Relaxed structures: amorphous Co68Nb16Si16

A learned potential made each cell by melting and quenching, and DFT then relaxed it at 0 K.

A cell of the glass, with its volume free (Co68Nb16Si16), relaxed in r2SCAN:
100
Lattice="10.6214 0 0 0 10.6214 0 0 0 10.6214" pbc="T T T"
Co 2.82 3.186 0.008
Nb 9.939 8.55 0.198
Co 0.431 1.939 0.345
Co 4.658 9.638 0.307
Co 4.814 7.073 0.475
Co 7.607 3.954 0.629
Nb 4.713 1.779 0.712
Co 0.888 10.309 1.017
Si 7.346 1.43 1.109
Si 10.505 4.221 1.126
Nb 2.22 7.988 1.133
Co 7.406 9.386 1.054
Co 1.886 5.235 1.478
Si 5.855 5.459 1.732
Co 10.467 6.54 1.774
Co 9.284 2.466 1.93
Co 4.004 4.043 1.853
Co 8.305 5.582 2.062
Co 3.323 10.576 2.141
Nb 1.767 2.562 2.168
Si 4.533 8.594 2.226
Co 5.843 0.107 2.39
Si 8.664 7.908 2.431
Co 6.34 3.228 2.455
Co 6.432 7.507 2.655
Nb 9.43 10.609 2.671
Co 3.836 6.462 2.783
Co 0.285 8.581 3.003
Co 1.434 0.432 3.239
Co 0.114 4.351 3.375
Si 1.493 6.544 3.436
Co 7.509 1.499 3.53
Nb 4.138 2.046 3.628
Co 8.369 3.824 3.779
Co 2.462 4.442 3.786
Co 2.613 8.758 3.799
Co 7.339 9.455 3.8
Co 6.799 5.463 3.945
Si 4.7 4.644 3.961
Co 10.068 2.04 4.225
Co 9.418 6.271 4.165
Si 1.585 2.481 4.764
Nb 4.971 8.741 4.759
Si 9.266 8.647 4.88
Co 6.042 0.47 4.993
Co 3.293 0.114 5.149
Co 6.126 3.222 5.11
Co 3.299 6.583 5.105
Co 7.264 7.318 5.225
Co 0.761 7.8 5.317
Nb 0.695 10.396 5.269
Si 8.147 2.26 5.536
Co 8.774 0.146 5.553
Si 9.873 4.147 5.553
Co 1.066 5.542 5.657
Co 3.59 4.031 5.893
Co 5.48 5.706 5.966
Co 7.799 5.008 6.115
Si 4.624 1.767 6.249
Co 9.429 6.825 6.444
Co 2.515 2.154 6.734
Nb 2.59 8.564 6.729
Nb 7.173 9.32 6.764
Nb 10.461 1.883 6.98
Co 4.896 7.635 6.982
Co 4.843 10.207 7.059
Co 6.643 1.323 7.163
Si 1.507 4.135 7.38
Co 3.169 5.893 7.362
Co 8.194 3.107 7.532
Nb 10.2 9.216 7.561
Co 2.042 0.152 7.68
Nb 5.72 3.796 7.675
Co 7.15 6.861 7.672
Co 9.985 4.803 7.767
Co 0.975 6.849 7.797
Co 8.605 0.694 8.209
Co 3.461 3.894 8.554
Co 4.263 1.612 8.664
Si 9.317 6.921 8.708
Co 5.182 6.001 8.796
Co 1.593 2.224 8.899
Co 7.61 4.91 8.938
Si 3.706 9.73 8.919
Co 5.648 8.357 9.045
Co 3.25 7.47 9.147
Co 8.155 8.939 9.114
Co 0.231 0.336 9.263
Co 1.487 9.007 9.379
Nb 6.4 0.044 9.492
Co 6.856 2.408 9.498
Nb 9.335 2.963 9.643
Co 0.992 4.433 9.641
Co 0.94 6.71 10.129
Si 3.241 5.518 10.343
Co 2.589 0.612 10.355
Co 5.368 4.267 10.373
Co 9.392 5.53 10.406
Nb 7.235 6.98 10.55
Co 9.006 0.391 10.602

A cell of the glass, with its volume free (Co68Nb16Si16), relaxed in r2SCAN:
100
Lattice="10.6265 0 0 0 10.6265 0 0 0 10.6265" pbc="T T T"
Si 2.135 8.873 0.049
Si 5.947 1.168 0.055
Si 3.024 4.254 0.113
Co 9.021 6.538 0.261
Nb 5.757 3.758 0.415
Co 1.517 2.384 0.648
Co 8.27 4.198 0.571
Co 2.532 6.522 0.639
Nb 4.798 8.1 0.584
Si 9.766 2.339 0.995
Nb 0.177 4.937 1.072
Co 6.637 6.248 1.122
Nb 3.712 0.113 1.242
Co 8.837 0.091 1.272
Co 6.247 10.118 1.406
Co 0.433 7.909 1.595
Nb 0.633 10.542 1.649
Co 7.439 1.984 1.816
Nb 8.187 8.3 1.797
Si 3.434 2.634 1.984
Co 4.361 5.999 2.212
Co 2.304 4.462 2.332
Co 2.978 8.624 2.254
Co 8.654 5.854 2.535
Co 6.764 4.225 2.58
Co 5.35 1.654 2.711
Co 0.607 2.558 2.846
Co 5.688 8.272 2.842
Co 9.002 3.576 2.901
Si 1.918 6.672 2.891
Co 2.547 0.907 3.238
Si 9.258 1.335 3.236
Si 6.216 6.279 3.621
Co 9.564 9.645 3.632
Nb 7.121 10.395 3.645
Co 10.144 7.364 3.68
Co 1.323 9.074 3.777
Co 4.506 10.207 3.857
Nb 4.815 3.91 3.982
Nb 0.248 4.919 4.015
Co 7.247 2.422 4.309
Co 2.186 3.077 4.449
Co 7.91 7.667 4.37
Co 0.483 0.74 4.463
Nb 3.829 7.771 4.532
Co 2.909 5.343 4.558
Nb 7.869 4.842 5.02
Co 4.015 1.657 5.07
Co 10.034 2.924 5.168
Co 1.321 6.998 5.202
Co 6.036 8.769 5.298
Co 8.871 0.874 5.445
Co 2.336 10.41 5.364
Co 5.211 5.776 5.744
Co 0.109 8.902 5.819
Si 9.689 6.637 5.911
Co 6.352 0.808 5.999
Co 8.354 9.367 6.005
Co 5.622 3.082 6.235
Co 1.657 2.033 6.356
Co 4.367 10.137 6.36
Co 3.39 3.896 6.534
Co 1.104 4.592 6.475
Co 7.921 2.705 6.634
Si 2.968 6.29 6.673
Co 2.435 8.608 6.779
Co 0.046 0.302 6.912
Nb 7.292 7.139 7.031
Co 4.722 7.954 7.118
Co 9.32 4.767 7.287
Si 10.113 2.5 7.447
Co 6.77 4.68 7.372
Co 4.06 1.672 7.48
Co 0.748 6.898 7.517
Co 6.447 9.623 7.531
Si 2.248 0.251 7.701
Co 8.29 0.582 7.719
Si 9.505 9.084 8.015
Si 4.993 5.901 8.065
Co 6.236 1.665 8.425
Co 4.652 3.739 8.602
Co 1.107 9.136 8.616
Nb 1.936 2.851 8.716
Co 2.561 5.35 8.741
Co 9.182 6.945 8.671
Si 7.925 3.577 8.918
Si 0.267 5.159 8.948
Co 3.217 7.616 8.938
Nb 4.432 10.103 9.08
Co 5.983 7.747 9.17
Nb 10.324 0.619 9.528
Co 7.167 5.753 9.505
Co 10.117 3.232 9.599
Nb 7.53 9.725 9.829
Co 2.08 0.439 9.954
Co 0.743 7.095 9.958
Co 8.071 1.736 10.102
Co 3.899 2.053 10.197
Co 4.639 5.794 10.241
Co 9.835 8.891 10.389

A cell of the glass, with its volume free (Co68Nb16Si16), relaxed in r2SCAN:
100
Lattice="10.6364 0 0 0 10.6364 0 0 0 10.6364" pbc="T T T"
Co 6.274 6.181 0.107
Co 7.809 4.383 0.304
Co 9.61 2.552 0.362
Co 4.932 8.534 0.447
Si 3.003 3.685 0.573
Co 10.633 7.17 0.579
Si 7.244 8.21 0.649
Si 9.986 4.943 0.665
Co 2.328 7.643 0.847
Nb 2.698 10.326 0.849
Nb 6.906 1.964 0.911
Nb 3.994 6.029 1.025
Co 4.34 2.107 1.186
Co 10.545 0.038 1.273
Co 8.077 10.473 1.377
Co 5.657 4.127 1.451
Co 1.454 2.055 1.624
Co 1.449 5.066 1.695
Co 9.238 8.46 1.939
Co 5.433 0.06 2.168
Nb 8.082 6.096 2.225
Si 0.954 8.727 2.284
Co 9.327 1.634 2.448
Co 5.754 7.074 2.476
Co 10.378 3.702 2.605
Co 7.795 3.514 2.729
Co 10.613 6.595 2.947
Nb 3.912 8.764 2.854
Si 3.522 1.099 3.001
Nb 7.006 9.01 3.15
Nb 3.237 3.909 3.201
Co 2.403 6.694 3.265
Co 5.486 2.426 3.46
Co 5.788 4.929 3.477
Co 1.721 10.509 3.484
Co 7.341 0.987 3.609
Nb 9.734 10.232 3.843
Si 0.907 4.939 4.239
Co 9.185 4.94 4.312
Nb 0.932 2.087 4.37
Co 9.02 7.632 4.38
Co 4.351 6.438 4.52
Co 9.053 2.564 4.623
Co 7.067 6.455 4.628
Co 0.826 8.297 4.554
Co 5.25 10.591 4.617
Co 7.017 3.751 4.98
Co 3.388 1.959 5.08
Co 3.116 8.862 5.11
Co 5.635 8.275 5.227
Co 4.641 4.064 5.331
Co 7.739 9.522 5.366
Co 2.209 6.541 5.575
Co 2.24 3.993 5.83
Si 1.165 10.339 5.765
Si 7.7 1.007 5.939
Co 5.689 1.923 5.942
Co 10.413 6.446 5.903
Co 9.893 8.984 6.243
Co 9.94 1.154 6.299
Co 10.515 3.793 6.286
Si 8.319 5.233 6.383
Co 5.918 6.087 6.606
Nb 3.73 0.11 6.736
Co 8.099 7.47 6.805
Co 1.625 1.605 6.995
Co 8.148 2.985 7.046
Co 3.694 5.465 6.97
Co 4.209 7.903 7.004
Co 1.603 8.341 6.977
Co 6.155 9.847 7.021
Si 5.943 3.845 7.323
Co 3.857 2.897 7.366
Co 1.387 5.911 7.702
Si 8.338 9.707 7.905
Si 1.566 3.585 8.033
Co 10.57 10.38 8.136
Nb 6.079 1.358 8.418
Co 10.244 2.307 8.404
Nb 10.251 7.644 8.467
Nb 9.778 4.807 8.633
Co 7.286 5.252 8.553
Co 2.148 10.15 8.603
Nb 6.516 7.845 8.71
Si 4.996 5.784 8.895
Co 4.478 9.732 8.866
Co 3.139 4.668 9.205
Nb 3.047 7.691 9.157
Si 7.907 2.964 9.257
Nb 3.169 1.75 9.415
Co 8.816 0.811 9.611
Co 5.47 3.635 9.741
Co 6.849 10.025 9.791
Co 0.785 1.03 9.98
Si 1.413 5.839 10.038
Co 0.964 3.566 10.234
Co 8.624 6.639 10.198
Co 0.825 9.142 10.217
Co 9.129 9.184 10.187
Si 5.032 0.313 10.634

A cell of the glass, with its volume free (Co68Nb16Si16), relaxed in r2SCAN:
100
Lattice="10.6478 0 0 0 10.6478 0 0 0 10.6478" pbc="T T T"
Co 3.675 1.81 0.261
Nb 9.02 3.745 0.418
Nb 4.444 6.107 0.427
Co 0.819 9.699 0.4
Co 5.78 0.216 0.491
Nb 9.618 0.914 0.545
Co 2.697 8.23 0.511
Co 5.075 8.63 0.474
Co 6.855 2.293 0.579
Co 6.718 4.912 0.633
Co 7.546 9.317 0.92
Si 1.627 1.096 0.98
Co 8.778 6.539 1.227
Co 0.478 7.315 1.172
Co 2.801 4.152 1.252
Si 0.547 5.027 1.418
Co 3.518 10.306 1.423
Si 4.975 3.532 1.51
Co 0.506 2.84 1.948
Si 9.785 8.912 1.854
Co 6.356 7.169 1.952
Si 2.364 6.52 2.164
Co 5.066 1.426 2.398
Co 4.099 7.979 2.637
Co 0.202 0.496 2.726
Co 9.505 4.438 2.721
Co 7.031 3.543 2.794
Co 8.528 10.513 2.834
Co 9.035 2.183 2.938
Nb 1.688 9.058 2.926
Nb 5.917 9.622 2.902
Nb 2.718 2.04 3.083
Si 4.847 5.651 3.15
Si 7.826 5.903 3.18
Co 8.145 8.182 3.273
Si 6.959 1.318 3.512
Co 2.564 4.635 3.568
Nb 10.611 6.564 3.688
Co 3.581 10.446 3.758
Co 10.188 9.234 4.313
Nb 4.904 3.079 4.388
Co 2.679 7.102 4.436
Co 6.025 7.371 4.405
Nb 0.453 3.39 4.555
Co 1.339 0.632 4.703
Co 8.728 4.481 4.813
Co 9.701 1.105 4.93
Co 6.523 5.069 4.854
Si 4.33 8.756 5.038
Co 5.505 0.397 5.173
Nb 7.841 10.049 5.28
Co 4.131 5.449 5.386
Nb 8.368 7.193 5.645
Si 3.359 1.02 5.743
Nb 7.372 2.511 5.743
Co 2.164 9.409 5.697
Co 2.772 3.214 5.825
Si 1.855 5.415 5.792
Co 0.771 7.557 6.027
Co 10.249 5.426 6.266
Co 9.589 3.022 6.616
Co 10.364 9.586 6.557
Co 5.738 6.511 6.685
Co 5.995 8.84 6.652
Si 5.689 4.206 6.781
Co 3.353 7.494 6.797
Co 4.978 2.13 6.985
Nb 0.96 1.261 7.088
Co 7.87 5.037 7.114
Co 8.924 0.869 7.26
Co 6.596 0.446 7.38
Co 4.112 10.08 7.366
Co 1.151 3.77 7.451
Co 8.306 9.32 7.791
Co 9.705 7.215 7.891
Nb 3.486 4.899 8.021
Co 1.248 6.21 8.021
Co 7.363 7.359 8.124
Co 1.744 9.165 8.087
Co 3.096 2.24 8.374
Si 9.812 4.428 8.407
Nb 7.375 2.923 8.703
Co 5.086 7.63 8.72
Co 10.242 10.218 8.892
Co 9.958 2.11 8.976
Si 6.03 5.433 8.951
Si 2.975 7.398 9.043
Co 5.254 1.232 9.158
Co 6.268 9.513 9.15
Co 1.694 0.652 9.405
Co 7.846 0.531 9.546
Co 8.227 5.678 9.503
Si 0.684 7.871 9.616
Co 3.704 10.06 9.691
Co 4.847 3.552 9.765
Nb 1.31 3.319 9.994
Co 10.38 5.847 10.047
Co 9.136 8.396 10.08
Co 2.034 5.875 10.429
Co 6.906 7.339 10.388
